Relaxed structures from a DFT study of the aqueous half-reaction [MoO2F4]²⁻ + e⁻ ⇌ [MoO2F4]³⁻

They can include metastable forms and fragments. Learned potentials proposed many of the starting structures.

A dissolved species (4 F, 1 Mo and 2 O atoms, charge -3, doublet), relaxed in B3LYP-D4 in a continuum of water:
7
pbc="F F F"
Mo -0.096 0.121 -0.158
F -1.661 -1.179 -0.042
F 1.566 1.301 -0.113
F 0.073 -0.038 1.959
F 1.194 -1.551 0.127
O -1.16 1.51 0.126
O 0.084 -0.164 -1.899

A dissolved species with 12 outer waters (4 F, 24 H, 1 Mo and 14 O atoms, charge -3, doublet), relaxed in B3LYP-D4 in a continuum of water:
43
pbc="F F F"
Mo 0.822 -0.046 -0.454
F 0.632 -1.486 1.127
F -0.095 1.256 0.837
F 1.769 -1.472 -1.503
F 2.562 0.223 0.687
O 1.362 1.252 -1.49
O -0.773 -0.653 -1.019
O -1.536 -1.615 2.697
H -1.857 -0.685 2.702
H -0.703 -1.573 2.17
O -4.132 0.51 0.273
H -3.654 0.912 -0.49
H -3.811 -0.422 0.261
O 4.266 -1.643 1.456
H 3.647 -2.372 1.683
H 3.656 -0.903 1.21
O 2.527 3.62 -0.538
H 2.225 2.764 -0.913
H 1.729 3.938 -0.074
O -0.583 3.199 -2.147
H -0.559 3.636 -1.27
H 0.12 2.517 -2.059
O 4.342 -2.321 -1.28
H 4.471 -2.13 -0.324
H 3.419 -2.025 -1.433
O -0.116 3.907 0.536
H -0.648 4.347 1.214
H -0.15 2.944 0.744
O -2.826 -1.962 0.205
H -2.075 -1.528 -0.275
H -2.497 -1.992 1.13
O -1.105 -2.409 -3.056
H -0.967 -1.77 -2.31
H -2.065 -2.531 -3.092
O -2.334 1.063 2.341
H -3.031 0.935 1.655
H -1.514 1.185 1.816
O -2.553 1.208 -1.917
H -1.922 0.501 -1.632
H -1.973 1.998 -2.004
O 2.177 -3.483 1.856
H 1.564 -2.766 1.55
H 2.187 -4.128 1.133
